Relaxed point defects in Ga2TeS2 (Cc)

Each is one defect in a periodic cell, named by the atoms that it adds and removes. Nearby atoms may have rearranged, and its site needn't be the most stable one. Unless it was free, the lattice is the bulk crystal's, which may come from another functional.

One S vacancy (Ga20S19Te10, charge +2), loosely relaxed in r2SCAN+rVV10:
49
Lattice="-8.9507 0 6.0426 -7.9298 5.8569 -6.1909 -7.9298 -5.8569 -6.1909" pbc="T T T"
Ga -13.628 0.994 -8.662
S -11.262 -2.958 -8.596
Te -11.164 0.74 -8.567
S -14.768 -0.952 -8.477
Te -18.004 0.744 -8.441
Ga -21.438 -0.37 -6.373
Ga -11.302 -2.948 -6.243
Ga -14.705 -1 -6.127
Ga -14.711 2.948 -6.076
S -15.83 -2.919 -5.497
Te -18.984 -0.711 -5.488
S -15.811 0.967 -5.478
S -8.947 0.952 -5.52
S -12.419 2.991 -5.495
S -9.078 -2.891 -5.443
Te -12.323 -0.829 -5.248
Te -8.961 5.044 -5.208
Ga -12.434 -4.918 -3.294
Ga -19.102 2.997 -3.304
Ga -15.742 -2.908 -3.161
Ga -8.968 0.953 -3.173
Ga -5.583 3.055 -3.172
Ga -9.078 -2.889 -3.083
Ga -15.756 0.951 -3.139
Ga -12.395 2.964 -3.122
S -13.469 -3.018 -2.514
S -16.903 -0.981 -2.485
S -16.886 2.88 -2.475
S -13.515 4.921 -2.498
S -3.404 -1 -2.376
S -10.149 -0.941 -2.426
S -10.125 2.842 -2.427
S -6.798 -2.915 -2.255
Te -6.611 0.922 -2.245
Te -13.452 0.884 -2.093
Ga -13.592 -3.573 -0.18
Ga -16.806 -1.025 -0.137
Ga -10.158 -0.964 -0.078
Ga -16.794 2.935 -0.123
Ga -10.152 2.864 -0.075
Ga -3.368 -0.959 -0.039
S -11.23 -2.902 0.569
S -4.522 0.968 0.582
S -14.546 3.41 0.575
S -11.302 0.967 0.656
Te -14.481 -1.322 0.82
Te -7.84 -0.766 0.973
Ga -11.209 0.938 2.99
Te -8.873 0.848 4.042

One S vacancy (Ga20S19Te10, charge -2), relaxed in r2SCAN+rVV10:
49
Lattice="-8.9507 0 6.0426 -7.9298 5.8569 -6.1909 -7.9298 -5.8569 -6.1909" pbc="T T T"
Ga -13.592 0.976 -9.236
S -11.181 -2.969 -8.509
S -14.753 -0.874 -8.476
Te -17.98 0.991 -8.327
Te -11.251 0.906 -8.249
Ga -11.215 -2.978 -6.223
Ga -14.641 -0.962 -6.209
Ga -14.652 2.904 -6.218
Te -19.565 -1.088 -5.605
S -8.787 1.121 -5.581
S -15.882 -2.809 -5.499
S -8.986 -2.77 -5.459
S -22.61 0.735 -5.472
S -15.775 0.954 -5.497
S -12.394 2.948 -5.538
Te -8.959 4.896 -5.157
Te -12.348 -0.963 -5.131
Ga -19.188 2.947 -3.279
Ga -5.527 3.154 -3.256
Ga -12.349 -4.92 -3.229
Ga -15.775 -2.876 -3.17
Ga -15.735 1.007 -3.181
Ga -8.847 1.061 -3.239
Ga -12.409 3.124 -3.195
Ga -8.989 -2.803 -3.135
S -13.519 4.991 -2.655
S -16.944 2.891 -2.628
S -16.892 -0.912 -2.52
S -10.06 -0.842 -2.486
S -13.519 -3.033 -2.424
S -3.37 -0.946 -2.373
S -10.134 2.837 -2.443
S -6.753 -2.927 -2.35
Te -6.582 1.066 -2.131
Te -13.478 1.096 -2.017
Ga -16.435 3.147 -0.35
Ga -16.796 -0.879 -0.176
Ga -13.578 -3.228 -0.097
Ga -10.083 -1.009 -0.13
Ga -10.196 2.84 -0.11
Ga -3.297 -1.007 -0.038
Ga -14.175 4.002 0.467
S -11.284 -2.914 0.593
S -4.403 0.955 0.627
S -11.213 0.882 0.681
Te -14.492 -1.041 0.862
Te -7.799 -0.878 0.932
Ga -11.134 0.962 3.029
Te -8.84 0.916 4.09

One S vacancy (Ga20S19Te10, charge +1, atomic moments summing to 0.6 μB), loosely relaxed in r2SCAN+rVV10:
49
Lattice="-8.9507 0 6.0426 -7.9298 5.8569 -6.1909 -7.9298 -5.8569 -6.1909" pbc="T T T"
Ga -13.645 1.027 -8.702
S -11.267 -2.945 -8.597
S -14.769 -0.928 -8.5
Te -11.195 0.817 -8.492
Te -18.02 0.85 -8.375
Ga -21.386 -0.392 -6.393
Ga -11.31 -2.957 -6.252
Ga -14.701 -0.997 -6.148
Ga -14.72 2.933 -6.095
S -15.831 -2.917 -5.527
S -8.928 0.932 -5.531
S -15.824 0.953 -5.487
S -12.431 2.979 -5.499
S -9.087 -2.878 -5.446
Te -19.019 -0.821 -5.395
Te -12.342 -0.873 -5.222
Te -8.986 4.962 -5.148
Ga -12.398 -4.901 -3.302
Ga -19.117 3.025 -3.3
Ga -15.748 -2.912 -3.193
Ga -8.948 0.973 -3.186
Ga -5.585 3.078 -3.195
Ga -9.105 -2.853 -3.107
Ga -15.756 0.949 -3.15
Ga -12.399 2.965 -3.134
S -13.489 -3.025 -2.525
S -16.893 -0.979 -2.486
S -16.897 2.868 -2.483
S -13.489 4.934 -2.517
S -3.395 -0.963 -2.373
S -10.141 -0.897 -2.423
S -10.134 2.838 -2.426
S -6.823 -2.896 -2.265
Te -6.595 0.948 -2.257
Te -13.466 0.907 -2.081
Ga -13.578 -3.617 -0.204
Ga -16.782 -1.041 -0.142
Ga -10.138 -0.979 -0.073
Ga -10.165 2.835 -0.087
Ga -16.803 2.935 -0.143
Ga -3.348 -0.98 -0.036
S -11.225 -2.906 0.587
S -4.507 0.947 0.575
S -14.556 3.415 0.553
S -11.291 0.934 0.67
Te -14.468 -1.381 0.822
Te -7.833 -0.807 0.984
Ga -11.177 0.96 3.004
Te -8.869 0.906 4.1

One S vacancy (Ga20S19Te10, charge -1, atomic moments summing to 0.6 μB), relaxed in r2SCAN+rVV10:
49
Lattice="-8.9507 0 6.0426 -7.9298 5.8569 -6.1909 -7.9298 -5.8569 -6.1909" pbc="T T T"
Ga -13.586 0.977 -9.242
S -11.172 -2.963 -8.507
S -14.719 -0.902 -8.491
Te -17.986 0.938 -8.376
Te -11.235 0.896 -8.271
Ga -11.218 -2.968 -6.212
Ga -14.638 -0.946 -6.209
Ga -14.64 2.905 -6.216
Te -19.603 -1.078 -5.583
S -8.793 1.125 -5.557
S -15.888 -2.791 -5.502
S -22.614 0.755 -5.479
S -15.787 0.971 -5.505
S -12.38 2.941 -5.548
S -8.988 -2.775 -5.45
Te -12.348 -0.951 -5.128
Te -8.948 4.928 -5.146
Ga -19.173 2.95 -3.281
Ga -12.387 -4.927 -3.234
Ga -15.77 -2.869 -3.164
Ga -15.737 0.996 -3.186
Ga -8.874 1.049 -3.213
Ga -12.407 3.1 -3.205
Ga -5.507 3.129 -3.24
Ga -8.987 -2.809 -3.12
S -16.929 2.897 -2.637
S -13.512 4.961 -2.631
S -16.896 -0.917 -2.503
S -10.078 -0.86 -2.463
S -13.512 -3.026 -2.428
S -6.752 -2.936 -2.35
S -3.368 -0.957 -2.365
S -10.133 2.848 -2.437
Te -6.574 1.031 -2.146
Te -13.49 1.103 -1.999
Ga -16.492 3.135 -0.34
Ga -16.794 -0.883 -0.159
Ga -13.564 -3.212 -0.098
Ga -10.09 -1 -0.109
Ga -10.195 2.843 -0.102
Ga -3.301 -0.995 -0.03
Ga -14.196 4.022 0.417
S -11.253 -2.925 0.584
S -4.418 0.964 0.623
S -11.221 0.894 0.686
Te -14.483 -1.031 0.871
Te -7.751 -0.811 0.865
Ga -11.139 0.953 3.036
Te -8.831 0.902 4.066

One S vacancy (Ga20S19Te10, charge -3, atomic moments summing to 0.6 μB), loosely relaxed in r2SCAN+rVV10:
49
Lattice="-8.9507 0 6.0426 -7.9298 5.8569 -6.1909 -7.9298 -5.8569 -6.1909" pbc="T T T"
Ga -13.621 1.006 -9.271
S -11.223 -3.009 -8.504
S -14.785 -0.836 -8.519
Te -11.296 0.919 -8.265
Te -17.992 0.971 -8.277
Ga -14.618 -0.965 -6.261
Ga -11.211 -3.009 -6.229
Ga -7.932 -0.927 -6.157
Ga -14.654 2.898 -6.219
S -15.811 -2.839 -5.52
Te -19.333 -0.998 -5.45
S -22.569 0.869 -5.514
S -15.759 0.945 -5.499
S -9.105 0.913 -5.516
S -12.392 2.973 -5.528
S -8.983 -2.876 -5.429
Te -12.335 -0.974 -5.164
Te -8.88 4.826 -5.212
Ga -5.555 3.207 -3.5
Ga -19.182 2.956 -3.264
Ga -12.345 -4.91 -3.195
Ga -15.783 -2.865 -3.182
Ga -15.78 1.016 -3.175
Ga -8.909 0.986 -3.225
Ga -12.4 3.111 -3.191
Ga -9.019 -2.833 -3.105
S -16.985 2.855 -2.564
S -13.488 4.981 -2.555
S -16.901 -0.925 -2.484
S -13.528 -3.003 -2.432
S -10.118 -0.888 -2.426
S -3.367 -0.937 -2.371
S -10.142 2.824 -2.445
S -6.77 -2.9 -2.35
Te -6.613 1.128 -2.199
Te -13.48 1.078 -2.06
Ga -16.349 2.85 -0.193
Ga -13.59 -3.091 -0.092
Ga -10.083 -0.988 -0.091
Ga -10.133 2.893 -0.107
Ga -3.234 -1.005 -0.028
Ga -13.992 4.189 0.141
S -11.308 -2.858 0.605
S -11.186 0.926 0.676
S -4.392 0.93 0.654
Te -14.544 -0.934 0.879
Te -7.785 -0.886 0.952
Ga -11.129 0.977 3.032
Te -8.821 0.906 4.072

One Te vacancy (Ga20S20Te9, charge -2), relaxed in r2SCAN+rVV10:
49
Lattice="-8.9507 0 6.0426 -7.9298 5.8569 -6.1909 -7.9298 -5.8569 -6.1909" pbc="T T T"
Ga -13.534 0.911 -9.381
S -14.695 -0.984 -8.607
S -11.335 -3.046 -8.542
Te -18.091 0.943 -8.271
Te -11.257 0.957 -8.257
Ga -21.448 -0.97 -6.265
Ga -14.618 -0.996 -6.274
Ga -14.64 2.881 -6.329
Ga -11.221 -3.053 -6.192
Ga -7.981 2.853 -6.126
S -15.815 -2.874 -5.602
S -22.601 0.891 -5.61
S -15.749 0.94 -5.6
S -9.025 -2.857 -5.472
S -9.161 1.022 -5.461
S -12.401 2.994 -5.496
Te -19.148 -0.957 -5.194
Te -12.313 -0.972 -5.24
Te -8.962 5.015 -5.228
Ga -15.778 -2.804 -3.263
Ga -19.085 2.989 -3.265
Ga -12.453 -4.834 -3.164
Ga -9.084 -2.908 -3.199
Ga -15.763 0.935 -3.239
Ga -9.027 0.989 -3.191
Ga -5.645 2.937 -3.117
Ga -12.412 2.996 -3.146
S -13.617 -3.011 -2.463
S -6.787 -3.038 -2.487
S -16.842 -0.921 -2.497
S -3.412 -0.965 -2.409
S -10.118 -0.933 -2.398
S -16.876 2.84 -2.439
S -10.164 2.89 -2.413
S -13.526 4.905 -2.427
Te -6.68 0.809 -2.242
Te -13.451 0.883 -2.185
Ga -10.019 -0.999 -0.05
Ga -3.34 -0.964 -0.057
Ga -10.155 2.882 -0.084
Ga -13.762 -2.516 0.106
Ga -16.264 -0.858 0.131
S -11.239 0.903 0.599
S -14.641 2.923 0.6
S -11.13 -2.845 0.664
S -4.516 0.913 0.66
Te -7.696 -0.924 0.966
Ga -11.204 0.938 2.941
Te -8.895 0.967 3.937

One Te vacancy (Ga20S20Te9, charge -1, atomic moments summing to 0.7 μB), loosely relaxed in r2SCAN+rVV10:
49
Lattice="-8.9507 0 6.0426 -7.9298 5.8569 -6.1909 -7.9298 -5.8569 -6.1909" pbc="T T T"
Ga -13.529 0.937 -9.322
S -14.688 -0.97 -8.601
S -11.316 -3.014 -8.543
Te -11.24 0.946 -8.226
Te -18.048 0.961 -8.245
Ga -14.609 -0.994 -6.269
Ga -21.414 -0.923 -6.264
Ga -14.669 2.877 -6.304
Ga -11.223 -3.016 -6.2
Ga -7.931 2.827 -6.186
S -15.809 -2.872 -5.592
S -22.597 0.939 -5.573
S -15.763 0.926 -5.581
S -8.993 -2.88 -5.464
S -8.884 0.85 -5.49
S -12.432 3.009 -5.482
Te -19.099 -0.907 -5.225
Te -12.308 -0.947 -5.223
Te -8.97 4.924 -5.204
Ga -15.783 -2.854 -3.265
Ga -19.164 2.997 -3.27
Ga -9.049 -2.891 -3.171
Ga -15.758 0.946 -3.229
Ga -8.964 0.954 -3.184
Ga -12.405 -4.834 -3.135
Ga -12.413 2.998 -3.138
Ga -5.632 2.951 -3.123
S -6.763 -3 -2.459
S -16.829 -0.948 -2.459
S -16.908 2.841 -2.495
S -13.604 -2.982 -2.442
S -10.129 -0.929 -2.433
S -3.427 -0.936 -2.393
S -10.149 2.856 -2.445
S -13.518 4.929 -2.426
Te -6.644 0.843 -2.172
Te -13.463 0.893 -2.161
Ga -10.109 -0.972 -0.085
Ga -10.14 2.899 -0.108
Ga -13.914 -2.607 -0.012
Ga -16.295 -1.088 -0.034
Ga -3.345 -0.962 -0.048
S -11.423 -2.714 0.633
S -11.246 0.955 0.609
S -14.607 2.978 0.587
S -4.486 0.935 0.695
Te -7.795 -0.947 0.958
Ga -11.199 0.957 2.951
Te -8.893 0.935 3.969

One Ga vacancy (Ga19S20Te10, charge -3), relaxed in r2SCAN+rVV10:
49
Lattice="-8.9507 0 6.0426 -7.9298 5.8569 -6.1909 -7.9298 -5.8569 -6.1909" pbc="T T T"
Ga -13.578 0.957 -9.311
S -14.723 -0.944 -8.606
S -11.282 -3.014 -8.518
Te -17.993 0.914 -8.306
Te -11.296 0.954 -8.26
Ga -14.619 -0.987 -6.274
Ga -11.27 -3.012 -6.189
Ga -21.325 -1.002 -6.22
Ga -14.646 2.866 -6.24
Ga -7.993 -0.907 -6.122
S -22.515 0.945 -5.607
S -15.747 0.925 -5.562
S -15.796 -2.864 -5.542
S -9.024 -2.931 -5.453
S -9.162 0.88 -5.483
S -12.411 3.051 -5.508
Te -8.819 4.708 -5.427
Te -18.987 -0.891 -5.247
Te -12.337 -0.945 -5.193
Ga -8.965 0.957 -3.27
Ga -12.356 -4.889 -3.161
Ga -15.85 -2.898 -3.181
Ga -15.868 1.079 -3.182
Ga -19.09 3.003 -3.197
Ga -12.398 2.996 -3.185
Ga -5.59 3.018 -3.206
Ga -9.05 -2.87 -3.132
S -10.14 2.854 -2.46
S -13.554 -3.014 -2.446
S -6.791 -2.995 -2.392
S -16.881 -0.935 -2.444
S -10.127 -0.927 -2.391
S -3.444 -0.937 -2.38
S -16.987 2.846 -2.425
S -13.475 4.929 -2.406
Te -13.505 0.96 -2.188
Te -6.694 0.993 -2.117
Ga -13.521 -2.957 -0.116
Ga -10.079 -0.973 -0.069
Ga -10.104 2.881 -0.124
Ga -3.183 -0.92 0.002
S -11.283 -2.822 0.644
S -11.215 0.943 0.644
S -14.562 3.079 0.62
S -4.504 0.943 0.698
Te -14.588 -0.911 0.892
Te -7.774 -0.923 0.966
Ga -11.185 0.923 3.004
Te -8.9 0.869 4.109

One Ga vacancy (Ga19S20Te10, charge -2, atomic moments summing to 0.6 μB), relaxed in r2SCAN+rVV10:
49
Lattice="-8.9507 0 6.0426 -7.9298 5.8569 -6.1909 -7.9298 -5.8569 -6.1909" pbc="T T T"
Ga -13.54 0.957 -9.295
S -14.675 -0.944 -8.558
S -11.29 -3.022 -8.545
Te -17.919 0.771 -8.536
Te -11.261 0.943 -8.247
Ga -11.274 -2.992 -6.217
Ga -21.35 -1.006 -6.217
Ga -14.63 -0.968 -6.229
Ga -14.655 2.863 -6.235
Ga -7.978 -0.866 -6.125
S -22.51 0.957 -5.589
S -15.786 -2.867 -5.503
S -9.013 -2.898 -5.492
S -15.779 0.941 -5.538
S -9.144 0.926 -5.474
S -12.412 3.038 -5.5
Te -18.998 -0.887 -5.289
Te -12.332 -0.933 -5.181
Te -8.961 4.877 -5.132
Ga -8.964 0.916 -3.258
Ga -12.396 -4.908 -3.193
Ga -9.007 -2.876 -3.166
Ga -15.795 -2.841 -3.164
Ga -15.854 1.098 -3.156
Ga -19.063 2.948 -3.245
Ga -12.4 2.984 -3.165
Ga -5.605 2.993 -3.21
S -13.508 -3.005 -2.441
S -6.776 -3.003 -2.388
S -10.135 -0.992 -2.401
S -3.371 -0.965 -2.369
S -16.881 -0.918 -2.445
S -10.153 2.783 -2.411
S -16.974 2.89 -2.449
S -13.492 4.921 -2.416
Te -13.506 0.949 -2.165
Te -6.701 0.98 -2.098
Ga -13.517 -2.953 -0.101
Ga -10.079 -0.991 -0.076
Ga -10.111 2.851 -0.088
Ga -3.28 -0.914 -0.009
S -11.261 -2.878 0.585
S -11.239 0.92 0.636
S -14.675 3.134 0.618
S -4.549 0.964 0.665
Te -14.573 -0.896 0.906
Te -7.771 -0.914 0.945
Ga -11.176 0.931 2.984
Te -8.863 0.906 4.015

One interstitial S atom (Ga20S21Te10, charge -2), loosely relaxed in r2SCAN+rVV10:
51
Lattice="-8.9507 0 6.0426 -7.9298 5.8569 -6.1909 -7.9298 -5.8569 -6.1909" pbc="T T T"
Ga -13.531 1.018 -9.322
S -14.689 -0.857 -8.561
S -11.233 -2.927 -8.544
Te -18.011 0.929 -8.319
Te -11.206 1.114 -8.35
Ga -21.384 -0.9 -6.353
Ga -11.243 -3 -6.229
Ga -14.641 -0.888 -6.206
Ga -8.045 -0.898 -6.194
Ga -14.602 2.924 -6.166
Ga -7.727 2.713 -5.886
S -15.866 -2.794 -5.587
S -22.743 0.851 -5.615
S -12.315 2.915 -5.498
S -9.041 -2.843 -5.435
S -15.756 0.995 -5.402
Te -19.09 -0.79 -5.272
S -9.171 0.931 -5.283
Te -12.313 -0.949 -5.207
Te -8.911 4.858 -5.208
Ga -19.47 3.12 -3.717
Ga -15.923 -2.976 -3.272
Ga -12.379 -4.929 -3.224
Ga -12.355 2.966 -3.171
Ga -9.009 -2.849 -3.088
Ga -5.553 3.142 -3.08
Ga -15.585 0.863 -3.019
Ga -8.977 0.931 -2.993
S -13.697 -3.084 -2.633
S -16.891 -1.009 -2.517
S -13.552 4.888 -2.516
S -3.612 -0.862 -2.412
S -10.117 2.884 -2.381
S -6.77 -2.99 -2.35
S -10.073 -0.954 -2.258
Te -6.572 1.027 -2.175
Te -13.219 0.834 -2.129
S -16.86 2.347 -1.98
Ga -13.894 -3.047 -0.328
Ga -3.253 -1.075 -0.131
Ga -10.193 2.947 -0.063
Ga -9.913 -0.975 0.131
S -11.775 -2.89 0.223
Te -7.267 -0.552 0.493
S -4.324 0.901 0.631
S -11.186 0.97 0.656
S -14.417 3.022 0.683
Te -14.694 -0.925 0.807
S -9.496 -2.051 2.032
Ga -11.244 0.925 2.981
Te -8.948 0.843 4.026

One interstitial S atom (Ga20S21Te10, charge -1, atomic moments summing to 0.6 μB), loosely relaxed in r2SCAN+rVV10:
51
Lattice="-8.9507 0 6.0426 -7.9298 5.8569 -6.1909 -7.9298 -5.8569 -6.1909" pbc="T T T"
Ga -13.475 0.981 -9.314
S -11.226 -2.93 -8.505
S -14.667 -0.881 -8.527
Te -18.001 0.898 -8.287
Te -11.149 1.09 -8.327
Ga -21.427 -0.971 -6.322
Ga -11.254 -2.991 -6.189
Ga -8.024 -0.926 -6.199
Ga -14.642 -0.829 -6.178
Ga -14.628 3.009 -6.218
Ga -7.763 2.718 -5.886
S -15.852 -2.758 -5.598
S -22.739 0.829 -5.6
S -9.034 -2.87 -5.454
S -12.371 2.972 -5.504
S -15.758 1.078 -5.411
Te -19.127 -0.846 -5.272
S -9.16 0.917 -5.316
Te -12.315 -0.923 -5.191
Te -8.91 4.869 -5.156
Ga -19.315 3.118 -3.639
Ga -15.879 -2.922 -3.278
Ga -12.375 -4.949 -3.187
Ga -12.364 2.956 -3.169
Ga -9.008 -2.911 -3.115
Ga -15.626 0.92 -3.027
Ga -9.029 0.902 -3.02
Ga -5.529 3.109 -2.986
S -13.651 -3.075 -2.608
S -16.904 -0.975 -2.518
S -13.56 4.862 -2.495
S -6.766 -3.016 -2.38
S -3.517 -0.884 -2.414
S -10.103 2.862 -2.389
S -10.13 -1 -2.341
Te -6.591 0.901 -2.228
Te -13.274 0.858 -2.112
S -16.833 2.506 -2.023
Ga -13.876 -3.084 -0.308
Ga -3.229 -1.053 -0.106
Ga -10.188 2.915 -0.071
Ga -10.164 -1.031 0.006
S -11.738 -2.922 0.285
Te -7.401 -0.409 0.443
S -4.33 0.895 0.664
S -11.252 0.966 0.656
Te -14.662 -0.951 0.789
S -14.459 2.949 0.761
S -9.352 -1.955 1.871
Ga -11.211 0.943 2.985
Te -8.903 0.883 3.993

One interstitial Te atom (Ga20S20Te11, charge -2), loosely relaxed in r2SCAN+rVV10:
51
Lattice="-8.9507 0 6.0426 -7.9298 5.8569 -6.1909 -7.9298 -5.8569 -6.1909" pbc="T T T"
Ga -13.602 0.983 -9.37
S -14.739 -0.928 -8.672
S -11.231 -2.918 -8.592
Te -17.923 1.001 -8.365
Te -11.352 0.984 -8.259
Ga -21.381 -0.889 -6.383
Ga -11.191 -2.953 -6.267
Ga -14.633 -0.996 -6.334
Ga -14.593 2.886 -6.257
S -15.813 -2.938 -5.754
Ga -7.884 2.729 -5.824
S -22.682 0.91 -5.665
S -15.728 0.914 -5.563
S -9.011 -2.631 -5.522
S -12.319 2.932 -5.511
Te -19.112 -0.78 -5.258
Te -8.959 4.951 -5.318
Te -12.358 -0.969 -5.233
S -9.259 1.004 -5.021
Te -17.07 3.603 -3.692
Ga -19.504 3.016 -3.516
Ga -15.758 -3.141 -3.447
Ga -12.281 -4.923 -3.241
Ga -9.023 -2.735 -3.187
Ga -15.554 0.7 -3.238
Ga -12.34 2.99 -3.184
Ga -5.547 3.11 -3.166
Ga -8.997 0.992 -2.799
S -16.724 -1.234 -2.749
S -13.58 -3.104 -2.649
S -13.497 4.927 -2.545
S -6.774 -2.982 -2.43
S -3.635 -0.859 -2.436
S -10.134 2.97 -2.311
S -10.094 -0.935 -2.163
Te -13.282 0.899 -2.153
Te -6.515 0.992 -2.235
S -17.054 1.465 -1.641
Ga -16.954 -0.583 -0.361
Ga -13.794 -2.973 -0.347
Ga -3.341 -1.029 -0.148
Ga -10.187 2.947 -0.008
Ga -9.887 -1.062 0.251
S -11.663 -2.87 0.38
Te -7.233 -0.564 0.421
S -4.335 0.957 0.617
S -14.51 3.044 0.584
Te -14.688 -0.886 0.744
S -11.139 0.921 0.691
Ga -11.227 0.932 3.006
Te -8.938 0.931 4.096

One interstitial Te atom (Ga20S20Te11, charge -1, atomic moments summing to 0.6 μB), loosely relaxed in r2SCAN+rVV10:
51
Lattice="-8.9507 0 6.0426 -7.9298 5.8569 -6.1909 -7.9298 -5.8569 -6.1909" pbc="T T T"
Ga -13.562 0.978 -9.356
S -14.719 -0.941 -8.654
S -11.241 -2.93 -8.545
Te -17.91 0.968 -8.346
Te -11.295 1.03 -8.261
Ga -14.631 -0.973 -6.32
Ga -21.394 -0.936 -6.336
Ga -14.618 2.916 -6.284
Ga -11.201 -2.955 -6.219
S -15.802 -2.921 -5.751
Ga -7.872 2.745 -5.836
S -22.666 0.898 -5.651
S -15.725 0.943 -5.558
S -9.002 -2.651 -5.535
S -12.379 2.985 -5.506
Te -8.937 4.964 -5.306
Te -12.353 -0.937 -5.236
Te -19.117 -0.82 -5.237
S -9.265 1.007 -5.083
Te -16.936 3.647 -3.748
Ga -19.441 3.075 -3.51
Ga -15.733 -3.118 -3.439
Ga -12.276 -4.941 -3.206
Ga -9.023 -2.782 -3.209
Ga -15.523 0.707 -3.24
Ga -12.346 2.994 -3.172
Ga -5.539 3.073 -3.076
Ga -9.071 0.963 -2.854
S -16.724 -1.217 -2.754
S -13.547 -3.094 -2.648
S -13.502 4.915 -2.503
S -6.771 -2.98 -2.443
S -3.594 -0.845 -2.43
Te -6.576 0.877 -2.287
S -10.122 2.961 -2.326
S -10.151 -0.974 -2.244
Te -13.268 0.904 -2.136
S -17.024 1.518 -1.679
Ga -13.791 -2.985 -0.354
Ga -16.947 -0.588 -0.387
Ga -3.319 -1.013 -0.129
Ga -10.176 2.932 -0.021
Ga -10.046 -1.077 0.142
S -11.636 -2.884 0.387
Te -7.402 -0.498 0.43
S -4.353 0.942 0.647
Te -14.673 -0.892 0.726
S -11.188 0.929 0.69
S -14.52 2.986 0.661
Ga -11.205 0.955 3.009
Te -8.916 0.948 4.095

One interstitial Ga atom (Ga21S20Te10, charge +3), relaxed in r2SCAN+rVV10:
51
Lattice="-8.9507 0 6.0426 -7.9298 5.8569 -6.1909 -7.9298 -5.8569 -6.1909" pbc="T T T"
Ga -13.559 0.949 -9.308
S -11.318 -2.979 -8.567
S -14.752 -0.94 -8.61
Te -18.063 0.881 -8.305
Te -11.253 0.91 -8.248
Ga -14.661 -1 -6.28
Ga -14.616 2.707 -6.315
Ga -11.346 -2.977 -6.23
Ga -21.431 -0.983 -6.193
Ga -7.922 2.875 -6.065
S -15.817 -2.919 -5.593
S -22.589 0.924 -5.605
S -15.866 0.912 -5.558
S -9.09 -2.851 -5.507
S -9.09 0.94 -5.544
S -12.427 2.953 -5.53
Te -19.092 -0.923 -5.282
Te -12.379 -0.911 -5.213
Te -8.996 4.961 -5.145
Ga -15.761 -2.853 -3.279
Ga -19.313 3.001 -3.292
Ga -12.386 -4.849 -3.247
Ga -9.066 -2.926 -3.17
Ga -15.68 0.843 -3.248
Ga -9.028 0.958 -3.195
Ga -12.397 2.815 -3.218
Ga -5.651 3.027 -3.092
S -13.554 -3.009 -2.503
S -16.943 -0.975 -2.526
S -10.177 -0.96 -2.485
S -16.942 2.822 -2.467
S -10.176 2.848 -2.465
S -6.794 -3.01 -2.425
S -3.494 -0.943 -2.372
S -13.55 4.866 -2.417
Te -6.689 0.893 -2.249
Te -16.949 -4.849 -2.02
Te -13.479 0.867 -2.046
Ga -13.532 -3.007 -0.163
Ga -16.856 -0.966 -0.166
Ga -10.242 -0.985 -0.176
Ga -10.147 2.869 -0.129
Ga -3.359 -0.975 -0.026
Te -7.727 -0.847 0.549
S -11.246 -2.903 0.585
S -11.27 0.929 0.614
S -4.555 0.922 0.632
S -14.611 2.952 0.622
Te -14.56 -0.956 0.892
Ga -11.333 0.936 2.928
Ga -7.883 -1.082 3.09

One interstitial Ga atom (Ga21S20Te10, charge +1), loosely relaxed in r2SCAN+rVV10:
51
Lattice="-8.9507 0 6.0426 -7.9298 5.8569 -6.1909 -7.9298 -5.8569 -6.1909" pbc="T T T"
Ga -13.642 1.023 -9.312
S -11.365 -2.955 -8.53
S -14.739 -0.887 -8.509
Te -18.104 0.91 -8.43
Te -11.297 0.991 -8.305
Ga -19.465 1.588 -6.308
Ga -11.264 -2.962 -6.197
Ga -21.646 -1.004 -6.219
Ga -14.623 -0.924 -6.179
Ga -14.697 2.918 -6.14
Ga -7.907 2.767 -6.038
S -15.922 -2.78 -5.585
S -22.994 0.753 -5.552
S -15.805 0.954 -5.463
S -12.436 2.933 -5.473
S -9.032 -2.879 -5.383
S -9.041 0.847 -5.429
Te -9.026 4.88 -5.19
Te -12.32 -0.929 -5.136
Te -19.293 -0.834 -5.112
Ga -12.574 -4.896 -3.294
Ga -15.978 -2.88 -3.279
Ga -9.044 -2.745 -3.063
Ga -15.749 0.952 -3.112
Ga -9.015 0.992 -3.095
Ga -12.468 2.956 -3.141
Ga -5.706 3.038 -3.022
Ga -19.026 3.079 -3.048
S -13.759 -3.049 -2.605
S -10.201 2.918 -2.45
S -16.967 -0.922 -2.441
S -3.469 -0.949 -2.373
S -13.557 4.9 -2.376
S -6.844 -2.961 -2.3
S -10.182 -0.883 -2.279
S -16.817 2.855 -2.282
Te -13.446 0.886 -2.078
Te -6.695 0.913 -2.115
Ga -13.756 -3.384 -0.295
Ga -16.761 -1.029 -0.1
Ga -10.204 3.014 -0.144
Ga -3.387 -1.03 -0.036
Ga -9.832 -0.676 0.026
S -4.477 0.938 0.591
S -11.259 1.041 0.643
S -14.619 2.873 0.707
Te -14.408 -1.187 0.837
S -10.313 -2.708 1
Te -7.486 -0.688 0.966
Ga -11.295 0.984 2.994
Te -9.011 0.925 4.022
